Relaxed structures: P42/mnm RuO2(110) on C2/m TaSb2(20-1)

5 cells of RuO2(110) on 4 of TaSb2(20-1), with [1-11] along [010]; the film is strained by +4.7% and +3.3% in the plane and −1.7% along its normal. The learned potential PET-MAD placed the film on the substrate, for up to three pairs of terminations. DFT then relaxed up to 6 Å on each side of the interface, with the rest of the substrate held and the rest of the film rigid, and the same atoms of each slab alone.

The interface (80 O, 40 Ru, 48 Sb and 24 Ta atoms), relaxed in r2SCAN+rVV10:
192
Lattice="-7.3437 0 0 0 -14.4683 0 0 0 40.32" pbc="T T F"
Sb -3.677 -7.962 7.003
Sb -0.006 -7.962 7.003
Sb -5.513 -0.728 7.003
Sb -1.842 -0.728 7.003
Sb -3.676 -12.014 7.252
Sb -0.004 -12.014 7.252
Sb -5.512 -4.779 7.252
Sb -1.84 -4.779 7.252
Ta -5.514 -9.907 8.118
Ta -1.842 -9.907 8.118
Ta -3.678 -2.673 8.118
Ta -0.006 -2.673 8.118
Ta -3.675 -14.312 9.181
Ta -0.004 -14.312 9.181
Ta -5.511 -7.077 9.181
Ta -1.839 -7.077 9.181
Sb -5.513 -12.23 9.727
Sb -1.841 -12.23 9.727
Sb -3.677 -4.996 9.727
Sb -0.005 -4.996 9.727
Sb -3.675 -9.118 10.152
Sb -0.003 -9.118 10.152
Sb -5.51 -1.884 10.152
Sb -1.839 -1.884 10.152
Sb -5.508 -7.261 12.095
Sb -1.836 -7.261 12.095
Sb -3.672 -0.027 12.095
Sb 0 -0.027 12.095
Sb -5.508 -11.389 12.417
Sb -1.836 -11.389 12.417
Sb -3.672 -4.155 12.417
Sb 0 -4.155 12.417
Ta -3.672 -9.311 13.054
Ta 0 -9.311 13.054
Ta -5.508 -2.077 13.054
Ta -1.836 -2.077 13.054
Ta -5.508 -13.666 14.201
Ta -1.836 -13.666 14.201
Ta -3.672 -6.432 14.201
Ta 0 -6.432 14.201
Sb -3.672 -11.588 14.839
Sb 0 -11.588 14.839
Sb -5.508 -4.354 14.839
Sb -1.836 -4.354 14.839
Sb -5.508 -8.482 15.161
Sb -1.836 -8.482 15.161
Sb -3.672 -1.248 15.161
Sb 0 -1.248 15.161
Sb -5.497 -13.876 17.143
Sb -1.792 -13.89 17.13
Sb -0.036 -6.607 17.144
Sb -3.697 -6.607 17.154
Sb -3.599 -10.743 17.502
Sb -5.561 -3.517 17.544
Sb -0.113 -10.782 17.578
Sb -1.836 -3.551 17.632
Ta -3.658 -1.434 18.008
Ta -5.613 -8.702 18.082
Ta -1.832 -8.615 18.141
Ta -7.312 -1.424 18.185
Ta -3.587 -13.042 19.192
Ta -5.553 -5.782 19.174
Ta -7.323 -13.098 19.39
Ta -2.037 -5.704 19.688
Sb -5.468 -11.027 19.864
Sb -3.841 -7.884 19.948
Sb -3.85 -3.556 19.984
Sb -1.898 -0.596 20.102
Sb -1.845 -10.912 20.216
Sb 0 -7.694 20.2
Sb -0.03 -3.558 20.25
Sb -5.29 -0.632 20.221
O -7.204 -13.423 21.229
O -2.531 -5.62 21.552
O -1.343 -2.707 21.667
O -5.899 -11.148 21.817
O -4.279 -8.404 21.782
O -3.99 -3.152 22.698
O -5.39 -6.036 22.769
O -4.831 -13.516 22.92
Ru -6.615 -12.633 22.921
Ru -1.462 -9.846 22.948
O -1.814 -7.851 22.919
Ru -7.307 -6.971 22.901
O -0.343 -4.956 22.901
Ru -2.108 -4.077 22.911
Ru -5.86 -4.05 22.863
O -6.314 -2.018 22.907
Ru -0.749 -1.164 22.926
Ru -4.479 -1.098 22.873
O -2.618 -0.257 22.859
Ru -2.976 -12.703 22.982
O -1.095 -11.825 22.975
O -3.354 -10.704 22.975
Ru -5.122 -9.789 23.01
O -6.918 -8.97 22.962
Ru -3.568 -6.927 22.955
O -0.035 -14.151 24.042
O -4.374 -8.311 24.125
O -2.897 -5.473 24.083
O -1.492 -2.588 24.061
O -5.867 -11.236 24.152
O -1.467 -9.798 24.845
O -7.309 -6.914 24.821
O -5.843 -4.029 24.779
O -4.385 -1.142 24.804
O -2.934 -12.712 24.851
Ru -3.673 -14.155 25.997
Ru -7.338 -14.138 25.986
O -5.477 -13.274 26.003
O -0.393 -12.128 26.01
Ru -5.869 -11.248 26.03
Ru -2.198 -11.245 26.01
O -3.997 -10.363 26.022
O -6.257 -9.228 26.023
Ru -0.712 -8.354 26.001
Ru -4.384 -8.336 26.022
O -2.52 -7.463 26.018
O -4.788 -6.326 26.007
Ru -6.596 -5.465 25.983
Ru -2.923 -5.451 26.003
O -1.053 -4.583 25.995
O -3.327 -3.443 25.992
Ru -5.129 -2.565 25.974
Ru -1.452 -2.551 25.996
O -6.934 -1.686 25.986
O -1.855 -0.55 25.998
O -2.93 -12.696 27.191
O -1.461 -9.802 27.191
O -7.336 -6.909 27.191
O -5.868 -4.015 27.191
O -4.399 -1.121 27.191
O -7.339 -14.14 27.92
O -5.87 -11.246 27.92
O -4.402 -8.352 27.92
O -2.933 -5.459 27.92
O -1.464 -2.565 27.92
O -4.794 -13.583 29.109
Ru -6.608 -12.692 29.103
Ru -2.936 -12.694 29.122
O -1.079 -11.805 29.112
O -3.325 -10.689 29.109
Ru -5.14 -9.799 29.103
Ru -1.467 -9.8 29.122
O -6.954 -8.912 29.112
O -1.856 -7.795 29.109
Ru -7.342 -6.906 29.122
Ru -3.671 -6.905 29.103
O -5.485 -6.018 29.112
O -0.387 -4.902 29.109
Ru -5.873 -4.013 29.122
Ru -2.202 -4.011 29.103
O -4.016 -3.124 29.112
O -6.263 -2.008 29.109
Ru -4.405 -1.119 29.122
Ru -0.733 -1.118 29.103
O -2.548 -0.231 29.112
O -7.34 -14.141 30.281
O -5.872 -11.248 30.281
O -4.403 -8.354 30.281
O -2.934 -5.46 30.281
O -1.465 -2.567 30.281
O -2.937 -12.695 31.041
O -1.468 -9.801 31.041
O 0 -6.908 31.041
O -5.875 -4.014 31.041
O -4.406 -1.12 31.041
Ru -0.003 -14.145 32.138
Ru -5.878 -11.251 32.138
Ru -4.409 -8.357 32.138
Ru -2.941 -5.463 32.138
Ru -1.472 -2.57 32.138
Ru -3.675 -14.141 32.308
O -5.516 -13.241 32.283
O -0.366 -12.154 32.286
Ru -2.206 -11.248 32.308
O -4.048 -10.348 32.283
O -6.242 -9.26 32.286
Ru -0.737 -8.354 32.308
O -2.579 -7.454 32.283
O -4.773 -6.367 32.286
Ru -6.612 -5.46 32.308
O -1.11 -4.561 32.283
O -3.304 -3.473 32.286
Ru -5.143 -2.567 32.308
O -6.985 -1.667 32.283
O -1.835 -0.579 32.286
O -2.941 -12.696 33.339
O -1.472 -9.802 33.339
O -0.003 -6.908 33.339
O -5.878 -4.015 33.339
O -4.409 -1.121 33.339

The strained slab of P42/mnm RuO2(110) alone (80 O and 40 Ru atoms), relaxed in r2SCAN+rVV10:
120
Lattice="-7.3437 0 0 0 -14.4683 0 0 0 25.6" pbc="T T F"
O -0.019 -14.148 7.034
O -5.894 -11.254 7.034
O -4.425 -8.361 7.034
O -2.956 -5.467 7.034
O -1.487 -2.573 7.034
O -4.792 -13.599 8.106
Ru -6.628 -12.701 8.057
O -1.121 -11.805 8.106
O -3.323 -10.706 8.106
Ru -5.159 -9.807 8.057
O -6.996 -8.911 8.106
O -1.854 -7.812 8.106
Ru -3.69 -6.914 8.057
O -5.527 -6.018 8.106
O -0.386 -4.918 8.106
Ru -2.222 -4.02 8.057
O -4.058 -3.124 8.106
O -6.261 -2.025 8.106
Ru -0.753 -1.126 8.057
O -2.589 -0.23 8.106
Ru -2.956 -12.702 8.238
Ru -1.488 -9.808 8.238
Ru -0.019 -6.915 8.238
Ru -5.894 -4.021 8.238
Ru -4.425 -1.127 8.238
O -0.018 -14.148 9.334
O -5.893 -11.254 9.334
O -4.424 -8.36 9.334
O -2.955 -5.467 9.334
O -1.486 -2.573 9.334
O -2.954 -12.701 10.084
O -1.486 -9.807 10.084
O -0.017 -6.914 10.084
O -5.892 -4.02 10.084
O -4.423 -1.126 10.084
Ru -0.015 -14.147 11.235
O -5.5 -13.265 11.238
O -0.406 -12.135 11.236
Ru -5.891 -11.253 11.235
O -4.031 -10.371 11.238
O -6.281 -9.242 11.236
Ru -4.422 -8.36 11.235
O -2.562 -7.478 11.238
O -4.812 -6.348 11.236
Ru -2.953 -5.466 11.235
O -1.094 -4.584 11.238
O -3.344 -3.454 11.236
Ru -1.484 -2.572 11.235
O -6.969 -1.69 11.238
O -1.875 -0.561 11.236
Ru -3.687 -14.148 11.254
Ru -2.219 -11.254 11.254
Ru -0.75 -8.361 11.254
Ru -6.625 -5.467 11.254
Ru -5.156 -2.573 11.254
O -2.952 -12.701 12.435
O -1.484 -9.807 12.435
O -0.015 -6.914 12.435
O -5.89 -4.02 12.435
O -4.421 -1.127 12.435
O -0.018 -14.145 13.165
O -5.893 -11.251 13.165
O -4.424 -8.357 13.165
O -2.955 -5.464 13.165
O -1.486 -2.57 13.165
Ru -6.63 -12.698 14.348
Ru -5.162 -9.804 14.348
Ru -3.693 -6.91 14.348
Ru -2.224 -4.017 14.348
Ru -0.755 -1.123 14.348
O -4.816 -13.588 14.354
Ru -2.958 -12.699 14.367
O -1.101 -11.81 14.356
O -3.347 -10.694 14.354
Ru -1.489 -9.805 14.367
O -6.976 -8.917 14.356
O -1.878 -7.801 14.354
Ru -0.021 -6.912 14.367
O -5.507 -6.023 14.356
O -0.41 -4.907 14.354
Ru -5.896 -4.018 14.367
O -4.039 -3.13 14.356
O -6.285 -2.013 14.354
Ru -4.427 -1.124 14.367
O -2.57 -0.236 14.356
O -0.019 -14.147 15.526
O -5.894 -11.253 15.526
O -4.425 -8.359 15.526
O -2.956 -5.466 15.526
O -1.488 -2.572 15.526
O -2.959 -12.7 16.285
O -1.491 -9.807 16.285
O -0.022 -6.913 16.285
O -5.897 -4.019 16.285
O -4.428 -1.126 16.285
Ru -0.025 -14.15 17.383
Ru -5.9 -11.256 17.383
Ru -4.431 -8.363 17.383
Ru -2.963 -5.469 17.383
Ru -1.494 -2.575 17.383
O -5.538 -13.247 17.527
O -0.389 -12.159 17.531
O -4.07 -10.353 17.527
O -6.264 -9.265 17.531
O -2.601 -7.459 17.527
O -4.795 -6.372 17.531
O -1.132 -4.566 17.527
O -3.326 -3.478 17.531
O -7.007 -1.672 17.527
O -1.857 -0.585 17.531
Ru -3.697 -14.147 17.553
Ru -2.228 -11.253 17.553
Ru -0.759 -8.359 17.553
Ru -6.634 -5.466 17.553
Ru -5.165 -2.572 17.553
O -2.963 -12.701 18.583
O -1.494 -9.807 18.583
O -0.025 -6.914 18.583
O -5.9 -4.02 18.583
O -4.431 -1.126 18.583
